Relaxed surfaces of Ti2AlB2 (Cmmm)

Miller indices refer to the conventional cell with roughly a = 3.0 Å, b = 11.3 Å, c = 3.3 Å. A slab's termination, or an adsorbate's site, needn't be the most stable one. Unless it was free, the lattice is the bulk crystal's, which may come from another functional.

A (010) slab (2 Al, 4 B and 4 Ti atoms), relaxed in RPBE with the first 5 atoms held:
10
Lattice="3.0667 0 0 0 3.3307 0 0 0 24.4663" pbc="T T F"
Ti 0 0 6.14
B 1.533 1.665 6.841
B 0 1.665 7.739
Ti 1.533 0 8.51
Al 0 1.665 10.158
Ti 1.533 0 11.815
B 0 1.665 12.565
B 1.533 1.665 13.453
Ti 0 0 14.244
Al 1.533 1.665 15.804

A (010) slab with Cl added as an adsorbate (8 Al, 16 B, 1 Cl and 16 Ti atoms), relaxed in RPBE with the first 20 atoms held:
41
Lattice="0 6.6613 0 -6.1334 -3.3307 0 0 0 24.4663" pbc="T T F"
Al -4.6 -1.665 6.166
Al -4.6 1.665 6.166
Al -1.533 1.665 6.166
Al -1.533 4.996 6.166
Ti -3.067 0 7.726
Ti 0 0 7.726
Ti -3.067 3.331 7.726
Ti 0 3.331 7.726
B -4.6 -1.665 8.517
B -4.6 1.665 8.517
B -1.533 1.665 8.517
B -1.533 4.996 8.517
B -3.067 -1.665 9.402
B -3.067 1.665 9.402
B 0 1.665 9.402
B 0 4.996 9.402
Ti -4.6 0 10.158
Ti -1.533 0 10.158
Ti -4.6 3.331 10.158
Ti -1.533 3.331 10.158
Al -6.124 -1.658 11.813
Al -6.124 1.658 11.813
Al -3.077 1.673 11.813
Al -3.077 4.989 11.813
Ti -1.534 0 13.434
Ti -4.602 0 13.475
Ti -4.599 3.331 13.475
Ti -1.534 3.331 13.458
B -6.128 -1.653 14.232
B -6.128 1.653 14.232
B -3.073 1.678 14.232
B -3.073 4.984 14.232
B -1.534 1.642 15.089
B -1.534 5.019 15.089
B -4.601 -1.665 15.159
B -4.6 1.666 15.159
Ti -3.053 0 15.808
Ti -0.015 0 15.808
Ti -3.002 3.331 15.905
Ti -0.066 3.331 15.906
Cl -1.533 3.331 17.992

A (010) slab with Cl added as an adsorbate (8 Al, 16 B, 1 Cl and 16 Ti atoms), relaxed in RPBE with the first 20 atoms held:
41
Lattice="0 6.6613 0 -6.1334 -3.3307 0 0 0 24.4663" pbc="T T F"
Al -4.6 -1.665 6.166
Al -4.6 1.665 6.166
Al -1.533 1.665 6.166
Al -1.533 4.996 6.166
Ti -3.067 0 7.726
Ti 0 0 7.726
Ti -3.067 3.331 7.726
Ti 0 3.331 7.726
B -4.6 -1.665 8.517
B -4.6 1.665 8.517
B -1.533 1.665 8.517
B -1.533 4.996 8.517
B -3.067 -1.665 9.402
B -3.067 1.665 9.402
B 0 1.665 9.402
B 0 4.996 9.402
Ti -4.6 0 10.158
Ti -1.533 0 10.158
Ti -4.6 3.331 10.158
Ti -1.533 3.331 10.158
Al -3.067 -1.665 11.815
Al -3.067 1.665 11.815
Al 0 1.652 11.812
Al 0 5.009 11.812
Ti -4.607 0 13.454
Ti -1.533 0 13.464
Ti -4.6 3.331 13.464
Ti -1.526 3.331 13.454
B -3.067 -1.665 14.222
B -3.067 1.665 14.222
B 0 1.651 14.24
B 0 5.01 14.24
B -4.596 -1.661 15.129
B -4.596 1.661 15.129
B -1.538 1.67 15.129
B -1.538 4.991 15.129
Ti -3.06 0 15.821
Ti -3.073 3.331 15.821
Ti 0 3.331 15.817
Ti 0 0 15.945
Cl 0 0 18.266

A (010) slab with OH added as an adsorbate (8 Al, 16 B, 1 H, 1 O and 16 Ti atoms), relaxed in RPBE with the first 20 atoms held:
42
Lattice="0 6.6613 0 -6.1334 -3.3307 0 0 0 24.4663" pbc="T T F"
Al -4.6 -1.665 6.166
Al -4.6 1.665 6.166
Al -1.533 1.665 6.166
Al -1.533 4.996 6.166
Ti -3.067 0 7.726
Ti 0 0 7.726
Ti -3.067 3.331 7.726
Ti 0 3.331 7.726
B -4.6 -1.665 8.517
B -4.6 1.665 8.517
B -1.533 1.665 8.517
B -1.533 4.996 8.517
B -3.067 -1.665 9.402
B -3.067 1.665 9.402
B 0 1.665 9.402
B 0 4.996 9.402
Ti -4.6 0 10.158
Ti -1.533 0 10.158
Ti -4.6 3.331 10.158
Ti -1.533 3.331 10.158
Al -6.121 -1.656 11.813
Al -6.12 1.656 11.813
Al -3.079 1.675 11.813
Al -3.081 4.987 11.813
Ti -1.534 -0.002 13.424
Ti -4.601 0 13.48
Ti -4.599 3.33 13.479
Ti -1.534 3.332 13.459
B -6.125 -1.654 14.229
B -6.128 1.653 14.232
B -3.075 1.677 14.229
B -3.073 4.984 14.232
B -1.534 1.629 15.073
B -1.534 5.036 15.078
B -4.597 -1.667 15.163
B -4.603 1.663 15.163
Ti -3.05 0.001 15.805
Ti -0.017 0.001 15.804
Ti -2.965 3.319 15.913
Ti -0.102 3.319 15.912
O -1.533 3.297 17.483
H -1.534 4.152 17.95

A (010) slab with OH added as an adsorbate (8 Al, 16 B, 1 H, 1 O and 16 Ti atoms), relaxed in RPBE with the first 20 atoms held:
42
Lattice="0 6.6613 0 -6.1334 -3.3307 0 0 0 24.4663" pbc="T T F"
Al -4.6 -1.665 6.166
Al -4.6 1.665 6.166
Al -1.533 1.665 6.166
Al -1.533 4.996 6.166
Ti -3.067 0 7.726
Ti 0 0 7.726
Ti -3.067 3.331 7.726
Ti 0 3.331 7.726
B -4.6 -1.665 8.517
B -4.6 1.665 8.517
B -1.533 1.665 8.517
B -1.533 4.996 8.517
B -3.067 -1.665 9.402
B -3.067 1.665 9.402
B 0 1.665 9.402
B 0 4.996 9.402
Ti -4.6 0 10.158
Ti -1.533 0 10.158
Ti -4.6 3.331 10.158
Ti -1.533 3.331 10.158
Al -3.067 1.676 11.811
Al 0 1.665 11.816
Al -3.067 4.986 11.812
Al 0 4.996 11.816
Ti -4.59 -0.001 13.453
Ti -1.544 -0.001 13.453
Ti -4.602 3.329 13.466
Ti -1.532 3.329 13.466
B -3.067 1.686 14.242
B -0.001 1.664 14.22
B -3.067 4.975 14.237
B 0 4.995 14.22
B -4.604 -1.665 15.128
B -4.604 1.66 15.13
B -1.53 1.66 15.13
B -1.53 4.997 15.128
Ti -3.067 -0.003 15.799
Ti -0.001 3.329 15.813
Ti 0 6.659 15.813
Ti -3.067 3.323 15.984
O -3.068 3.338 17.867
H -3.072 2.71 18.6
